Relaxed structures: R-3m PdCoO2(0001) on P63/mmc Cd(0001)

13 cells of PdCoO2(0001) on 12 of Cd(0001), with [7-5-20] along [1-100]; the film is strained by +1.7% and +1.7% in the plane and −0.4% along its normal. The learned potential PET-MAD placed the film on the substrate, for up to three pairs of terminations. DFT then relaxed up to 6 Å on each side of the interface, with the rest of the substrate held and the rest of the film rigid, and the same atoms of each slab alone.

The interface (60 Cd, 26 Co, 52 O and 26 Pd atoms), relaxed in r2SCAN+rVV10:
164
Lattice="0 10.3261 0 -8.9427 -5.1631 0 0 0 35.84" pbc="T T F"
Cd -7.457 -4.303 6.512
Cd -5.966 -1.722 6.512
Cd -2.986 -1.722 6.512
Cd -7.457 0.86 6.512
Cd -4.476 0.86 6.512
Cd -1.495 0.86 6.512
Cd -5.966 3.441 6.512
Cd -2.986 3.441 6.512
Cd -0.005 3.441 6.512
Cd -4.476 6.023 6.512
Cd -1.495 6.023 6.512
Cd -0.005 8.604 6.512
Cd -5.965 -3.441 9.325
Cd -7.455 -0.859 9.325
Cd -4.474 -0.859 9.325
Cd -1.493 -0.859 9.325
Cd -5.965 1.722 9.325
Cd -2.984 1.722 9.325
Cd -0.003 1.722 9.325
Cd -7.455 4.304 9.325
Cd -4.474 4.304 9.325
Cd -1.493 4.304 9.325
Cd -2.984 6.885 9.325
Cd -0.003 6.885 9.325
Cd -7.452 -4.303 12.047
Cd -5.962 -1.721 12.047
Cd -2.981 -1.721 12.047
Cd -7.452 0.861 12.047
Cd -4.471 0.861 12.047
Cd -1.49 0.861 12.047
Cd -5.962 3.442 12.047
Cd -2.981 3.442 12.047
Cd 0 3.442 12.047
Cd -4.471 6.024 12.047
Cd -1.49 6.024 12.047
Cd 0 8.605 12.047
Cd -7.441 -0.887 14.63
Cd -5.955 1.764 14.639
Cd -0.067 6.885 14.648
Cd -8.937 -3.47 14.727
Cd -1.52 -0.857 14.745
Cd -4.471 -0.816 14.701
Cd -2.968 1.735 14.73
Cd -7.491 4.291 14.732
Cd -4.482 4.317 14.742
Cd -1.479 4.28 14.7
Cd -5.951 6.889 14.737
Cd -3.001 6.888 14.751
Cd -7.488 0.87 17.041
Cd -5.762 -1.549 17.342
Cd -8.672 -1.847 17.351
Cd -2.996 -1.69 17.382
Cd -1.427 0.831 17.398
Cd -4.517 1.094 17.371
Cd -2.969 3.382 17.375
Cd -6.182 3.53 17.402
Cd -1.46 5.719 17.393
Cd -7.367 6.041 17.382
Cd -4.418 6.01 17.403
Cd -0.212 8.422 17.395
Pd -8.791 -3.934 19.607
Pd -6.83 -2.047 19.626
Pd -1.801 -0.784 19.605
Pd -4.655 -0.175 19.624
Pd -7.336 0.767 19.603
Pd -2.562 1.942 19.605
Pd -5.187 2.654 19.627
Pd -7.888 3.585 19.634
Pd -0.583 4.104 19.641
Pd -3.216 4.827 19.599
Pd -5.951 5.51 19.6
Pd -1.085 6.901 19.645
Pd -3.954 7.519 19.609
O -8.732 -3.975 21.704
O -6.676 -1.998 21.716
O -1.845 -0.804 21.701
O -4.606 -0.023 21.711
O -7.352 0.785 21.722
O -2.542 1.974 21.702
O -5.284 2.765 21.715
O -8.027 3.568 21.719
O -0.483 3.975 21.722
O -3.229 4.763 21.702
O -5.975 5.55 21.703
O -1.158 6.751 21.723
O -3.918 7.533 21.705
Co -5.523 -3.187 22.643
Co -8.274 -2.391 22.65
Co -3.457 -1.202 22.642
Co -1.392 0.786 22.641
Co -4.142 1.576 22.645
Co -2.082 3.568 22.644
Co -4.831 4.36 22.642
Co -7.581 5.155 22.644
Co -2.77 6.348 22.645
Co -6.211 -0.407 22.651
Co -6.891 2.371 22.652
Co -0.015 5.555 22.656
Co -0.701 8.334 22.65
O -7.126 -3.583 23.586
O -5.059 -1.602 23.586
O -7.815 -0.804 23.591
O -2.995 0.384 23.584
O -5.744 1.179 23.589
O -8.497 1.982 23.592
O -0.94 2.374 23.586
O -3.686 3.167 23.584
O -6.432 3.966 23.587
O -1.627 5.156 23.588
O -4.374 5.948 23.584
O -2.308 7.936 23.586
O -0.243 9.925 23.586
Pd -7.123 -3.582 25.576
Pd -5.06 -1.596 25.576
Pd -7.811 -0.802 25.576
Pd -2.996 0.39 25.576
Pd -5.748 1.184 25.576
Pd -8.499 1.978 25.576
Pd -0.932 2.376 25.576
Pd -3.684 3.17 25.576
Pd -6.435 3.964 25.576
Pd -1.62 5.156 25.576
Pd -4.372 5.95 25.576
Pd -2.308 7.936 25.576
Pd -0.244 9.921 25.576
O -7.123 -3.58 27.542
O -5.059 -1.594 27.542
O -7.811 -0.8 27.542
O -2.996 0.392 27.542
O -5.747 1.186 27.542
O -8.499 1.981 27.542
O -0.932 2.378 27.542
O -3.684 3.172 27.542
O -6.435 3.966 27.542
O -1.62 5.158 27.542
O -4.372 5.952 27.542
O -2.308 7.938 27.542
O -0.244 9.924 27.542
Co -8.729 -3.976 28.506
Co -6.665 -1.99 28.506
Co -1.85 -0.799 28.506
Co -4.602 -0.004 28.506
Co -7.353 0.79 28.506
Co -2.538 1.981 28.506
Co -5.29 2.776 28.506
Co -8.041 3.57 28.506
Co -0.474 3.967 28.506
Co -3.226 4.761 28.506
Co -5.977 5.556 28.506
Co -1.162 6.747 28.506
Co -3.914 7.542 28.506
O -5.519 -3.182 29.352
O -8.27 -2.388 29.352
O -3.455 -1.196 29.352
O -6.206 -0.402 29.352
O -1.391 0.79 29.352
O -4.143 1.584 29.352
O -6.894 2.378 29.352
O -2.079 3.57 29.352
O -4.831 4.364 29.352
O -7.582 5.159 29.352
O -0.015 5.556 29.352
O -2.767 6.35 29.352
O -0.703 8.336 29.352

The strained slab of R-3m PdCoO2(0001) alone (26 Co, 52 O and 26 Pd atoms), relaxed in r2SCAN+rVV10:
104
Lattice="0 10.3261 0 -8.9427 -5.1631 0 0 0 23.04" pbc="T T F"
Pd -8.735 -3.977 6.68
Pd -6.671 -1.991 6.68
Pd -1.856 -0.8 6.68
Pd -4.607 -0.006 6.68
Pd -7.359 0.789 6.681
Pd -2.543 1.98 6.68
Pd -5.295 2.775 6.68
Pd -8.047 3.569 6.68
Pd -0.48 3.966 6.68
Pd -3.231 4.76 6.68
Pd -5.983 5.555 6.68
Pd -1.168 6.746 6.68
Pd -3.919 7.54 6.68
O -8.731 -3.983 8.71
O -6.667 -1.998 8.71
O -1.852 -0.806 8.71
O -4.603 -0.012 8.71
O -7.355 0.782 8.711
O -2.539 1.974 8.71
O -5.291 2.769 8.71
O -8.043 3.563 8.71
O -0.476 3.96 8.711
O -3.228 4.754 8.71
O -5.979 5.548 8.71
O -1.164 6.74 8.71
O -3.915 7.534 8.71
Co -8.272 -2.395 9.649
Co -3.457 -1.204 9.649
Co -6.208 -0.409 9.649
Co -1.394 0.782 9.649
Co -4.145 1.577 9.649
Co -6.896 2.371 9.649
Co -2.082 3.562 9.649
Co -4.833 4.357 9.649
Co -7.584 5.151 9.649
Co -0.018 5.548 9.649
Co -2.769 6.343 9.649
Co -5.521 7.137 9.649
Co -0.706 8.328 9.649
O -7.125 -3.587 10.592
O -5.062 -1.601 10.592
O -7.814 -0.806 10.592
O -2.999 0.385 10.592
O -5.75 1.179 10.592
O -8.501 1.973 10.592
O -0.934 2.371 10.592
O -3.686 3.165 10.592
O -6.438 3.96 10.592
O -1.623 5.151 10.592
O -4.374 5.945 10.592
O -2.31 7.931 10.592
O -0.246 9.917 10.592
Pd -7.125 -3.585 12.589
Pd -5.061 -1.599 12.589
Pd -7.813 -0.805 12.589
Pd -2.998 0.386 12.589
Pd -5.749 1.181 12.589
Pd -8.501 1.975 12.589
Pd -0.934 2.372 12.589
Pd -3.685 3.166 12.589
Pd -6.437 3.961 12.589
Pd -1.622 5.152 12.589
Pd -4.373 5.947 12.589
Pd -2.31 7.932 12.589
Pd -0.246 9.918 12.589
O -7.125 -3.583 14.554
O -5.061 -1.597 14.554
O -7.813 -0.803 14.554
O -2.997 0.389 14.554
O -5.749 1.183 14.554
O -8.501 1.977 14.554
O -0.934 2.374 14.554
O -3.685 3.169 14.554
O -6.437 3.963 14.554
O -1.621 5.154 14.554
O -4.373 5.949 14.554
O -2.309 7.935 14.554
O -0.246 9.92 14.554
Co -8.731 -3.979 15.518
Co -6.667 -1.994 15.518
Co -1.852 -0.802 15.518
Co -4.603 -0.008 15.518
Co -7.355 0.786 15.518
Co -2.539 1.978 15.518
Co -5.291 2.772 15.518
Co -8.043 3.567 15.518
Co -0.476 3.964 15.518
Co -3.227 4.758 15.518
Co -5.979 5.552 15.518
Co -1.164 6.744 15.518
Co -3.915 7.538 15.518
O -5.52 -3.185 16.364
O -8.272 -2.391 16.364
O -3.456 -1.199 16.364
O -6.208 -0.405 16.364
O -1.393 0.786 16.364
O -4.144 1.581 16.364
O -6.896 2.375 16.364
O -2.081 3.566 16.364
O -4.832 4.361 16.364
O -7.584 5.155 16.364
O -0.017 5.552 16.364
O -2.768 6.347 16.364
O -0.705 8.332 16.364

The interface (60 Cd, 26 Co, 52 O and 26 Pd atoms), relaxed in r2SCAN+rVV10:
164
Lattice="0 10.3261 0 -8.9427 -5.1631 0 0 0 36" pbc="T T F"
Cd -7.457 -4.303 6.504
Cd -5.966 -1.722 6.504
Cd -2.986 -1.722 6.504
Cd -7.457 0.86 6.504
Cd -4.476 0.86 6.504
Cd -1.495 0.86 6.504
Cd -5.966 3.441 6.504
Cd -2.986 3.441 6.504
Cd -0.005 3.441 6.504
Cd -4.476 6.023 6.504
Cd -1.495 6.023 6.504
Cd -0.005 8.604 6.504
Cd -5.965 -3.441 9.317
Cd -7.455 -0.859 9.317
Cd -4.474 -0.859 9.317
Cd -1.493 -0.859 9.317
Cd -5.965 1.722 9.317
Cd -2.984 1.722 9.317
Cd -0.003 1.722 9.317
Cd -7.455 4.304 9.317
Cd -4.474 4.304 9.317
Cd -1.493 4.304 9.317
Cd -2.984 6.885 9.317
Cd -0.003 6.885 9.317
Cd -7.452 -4.303 12.039
Cd -5.962 -1.721 12.039
Cd -2.981 -1.721 12.039
Cd -7.452 0.861 12.039
Cd -4.471 0.861 12.039
Cd -1.49 0.861 12.039
Cd -5.962 3.442 12.039
Cd -2.981 3.442 12.039
Cd 0 3.442 12.039
Cd -4.471 6.024 12.039
Cd -1.49 6.024 12.039
Cd 0 8.605 12.039
Cd -4.446 -0.854 14.839
Cd -7.453 4.3 14.836
Cd -4.461 4.296 14.791
Cd -1.469 4.283 14.847
Cd -5.952 6.887 14.793
Cd -2.958 6.873 14.781
Cd -8.94 -3.444 14.904
Cd -7.437 -0.862 14.893
Cd -8.92 1.71 14.91
Cd -5.946 1.717 14.87
Cd -2.962 1.711 14.897
Cd -1.469 9.465 14.881
Cd -4.486 6.045 17.539
Cd -7.443 -4.221 17.599
Cd -5.905 -1.688 17.598
Cd -3.057 3.447 17.596
Cd -6.021 3.516 17.6
Cd -1.532 5.973 17.595
Cd -2.948 8.577 17.598
Cd -0.013 3.452 17.74
Cd -0.018 8.626 17.747
Cd -7.467 0.876 17.792
Cd -4.477 0.884 17.752
Cd -1.498 0.878 17.827
O -7.24 -3.494 19.782
O -5.187 -1.494 19.783
O -7.931 -0.7 19.759
O -3.105 0.512 19.76
O -5.851 1.29 19.759
O -8.616 2.097 19.759
O -1.034 2.475 19.761
O -3.777 3.286 19.782
O -6.536 4.064 19.783
O -1.732 5.28 19.783
O -4.485 6.058 19.796
O -2.437 8.057 19.784
O -0.372 10.027 19.761
Co -8.838 -3.874 20.746
Co -6.784 -1.89 20.738
Co -1.968 -0.694 20.746
Co -4.72 0.096 20.743
Co -7.466 0.896 20.743
Co -2.649 2.093 20.745
Co -5.394 2.88 20.738
Co -8.146 3.673 20.743
Co -0.589 4.081 20.743
Co -3.335 4.873 20.742
Co -6.087 5.655 20.742
Co -1.277 6.86 20.739
Co -4.034 7.647 20.742
O -5.64 -3.079 21.678
O -8.389 -2.283 21.674
O -3.575 -1.088 21.678
O -6.326 -0.299 21.674
O -1.504 0.896 21.676
O -4.251 1.685 21.675
O -7.001 2.48 21.674
O -2.186 3.68 21.678
O -4.937 4.464 21.678
O -7.694 5.257 21.678
O -0.127 5.668 21.674
O -2.879 6.464 21.678
O -0.815 8.447 21.675
Pd -5.634 -3.079 23.661
Pd -8.383 -2.284 23.66
Pd -3.57 -1.09 23.661
Pd -6.32 -0.298 23.66
Pd -1.502 0.895 23.66
Pd -4.251 1.688 23.66
Pd -7.003 2.481 23.66
Pd -2.187 3.677 23.661
Pd -4.938 4.466 23.661
Pd -7.693 5.259 23.661
Pd -0.126 5.663 23.66
Pd -2.878 6.459 23.661
Pd -0.815 8.443 23.66
O -5.628 -3.077 25.654
O -8.38 -2.283 25.654
O -3.564 -1.092 25.654
O -6.316 -0.297 25.654
O -1.501 0.894 25.654
O -4.252 1.688 25.654
O -7.004 2.483 25.654
O -2.189 3.674 25.654
O -4.94 4.469 25.654
O -7.692 5.263 25.654
O -0.125 5.66 25.654
O -2.877 6.454 25.654
O -0.813 8.44 25.654
Co -7.234 -3.475 26.591
Co -5.171 -1.489 26.591
Co -7.922 -0.695 26.591
Co -3.107 0.497 26.591
Co -5.859 1.291 26.591
Co -8.61 2.085 26.591
Co -1.043 2.482 26.591
Co -3.795 3.277 26.591
Co -6.546 4.071 26.591
Co -1.731 5.263 26.591
Co -4.483 6.057 26.591
Co -2.419 8.043 26.591
Co -0.355 10.028 26.591
O -8.839 -3.872 27.512
O -6.775 -1.886 27.512
O -1.96 -0.695 27.512
O -4.711 0.1 27.512
O -7.463 0.894 27.512
O -2.648 2.085 27.512
O -5.399 2.88 27.512
O -8.151 3.674 27.512
O -0.584 4.071 27.512
O -3.336 4.866 27.512
O -6.087 5.66 27.512
O -1.272 6.851 27.512
O -4.024 7.646 27.512
Pd -8.828 -3.862 29.564
Pd -6.764 -1.876 29.564
Pd -1.949 -0.684 29.564
Pd -4.7 0.11 29.564
Pd -7.452 0.904 29.564
Pd -2.636 2.096 29.564
Pd -5.388 2.89 29.564
Pd -8.14 3.684 29.564
Pd -0.573 4.082 29.564
Pd -3.324 4.876 29.564
Pd -6.076 5.67 29.564
Pd -1.261 6.862 29.564
Pd -4.012 7.656 29.564

The strained slab of R-3m PdCoO2(0001) alone (26 Co, 52 O and 26 Pd atoms), relaxed in r2SCAN+rVV10:
104
Lattice="0 10.3261 0 -8.9427 -5.1631 0 0 0 23.04" pbc="T T F"
O -7.237 -3.472 6.659
O -5.173 -1.486 6.659
O -7.925 -0.692 6.659
O -3.11 0.5 6.659
O -5.862 1.294 6.659
O -8.613 2.088 6.659
O -1.046 2.485 6.659
O -3.798 3.28 6.659
O -6.549 4.074 6.659
O -1.734 5.266 6.659
O -4.486 6.06 6.659
O -2.421 8.046 6.659
O -0.358 10.031 6.659
Co -8.842 -3.869 7.522
Co -6.779 -1.883 7.522
Co -1.964 -0.691 7.522
Co -4.715 0.103 7.522
Co -7.467 0.897 7.522
Co -2.651 2.089 7.522
Co -5.403 2.883 7.522
Co -8.154 3.677 7.522
Co -0.588 4.074 7.522
Co -3.339 4.869 7.522
Co -6.091 5.663 7.522
Co -1.276 6.855 7.522
Co -4.027 7.649 7.522
O -5.631 -3.074 8.485
O -8.384 -2.28 8.485
O -3.569 -1.089 8.485
O -6.32 -0.294 8.485
O -1.505 0.897 8.485
O -4.256 1.691 8.485
O -7.008 2.486 8.485
O -2.192 3.677 8.485
O -4.944 4.472 8.485
O -7.696 5.265 8.485
O -0.129 5.663 8.485
O -2.88 6.457 8.485
O -0.817 8.443 8.485
Pd -5.632 -3.075 10.46
Pd -8.383 -2.281 10.46
Pd -3.568 -1.089 10.46
Pd -6.32 -0.295 10.46
Pd -1.504 0.896 10.46
Pd -4.256 1.691 10.46
Pd -7.008 2.485 10.46
Pd -2.192 3.676 10.46
Pd -4.944 4.471 10.46
Pd -7.695 5.265 10.46
Pd -0.129 5.662 10.46
Pd -2.88 6.457 10.46
Pd -0.816 8.442 10.46
O -5.632 -3.076 12.457
O -8.384 -2.282 12.457
O -3.569 -1.091 12.457
O -6.32 -0.296 12.457
O -1.505 0.895 12.457
O -4.257 1.689 12.457
O -7.008 2.484 12.457
O -2.193 3.675 12.457
O -4.944 4.47 12.457
O -7.696 5.264 12.457
O -0.129 5.661 12.457
O -2.881 6.455 12.457
O -0.817 8.441 12.457
Co -7.239 -3.474 13.394
Co -5.175 -1.488 13.394
Co -7.926 -0.694 13.394
Co -3.111 0.498 13.394
Co -5.863 1.292 13.394
Co -8.614 2.086 13.394
Co -1.048 2.483 13.394
Co -3.799 3.278 13.394
Co -6.551 4.072 13.394
Co -1.735 5.264 13.394
Co -4.487 6.058 13.394
Co -2.423 8.044 13.394
Co -0.36 10.03 13.394
O -8.843 -3.871 14.316
O -6.779 -1.885 14.316
O -1.964 -0.694 14.316
O -4.716 0.101 14.316
O -7.467 0.895 14.316
O -2.652 2.086 14.316
O -5.404 2.881 14.316
O -8.155 3.675 14.316
O -0.588 4.072 14.316
O -3.34 4.867 14.316
O -6.091 5.661 14.316
O -1.276 6.852 14.316
O -4.028 7.647 14.316
Pd -8.832 -3.861 16.368
Pd -6.768 -1.875 16.368
Pd -1.953 -0.683 16.368
Pd -4.704 0.111 16.368
Pd -7.456 0.905 16.368
Pd -2.641 2.097 16.368
Pd -5.392 2.891 16.368
Pd -8.144 3.685 16.368
Pd -0.577 4.082 16.368
Pd -3.329 4.877 16.368
Pd -6.08 5.671 16.368
Pd -1.265 6.863 16.368
Pd -4.016 7.657 16.368
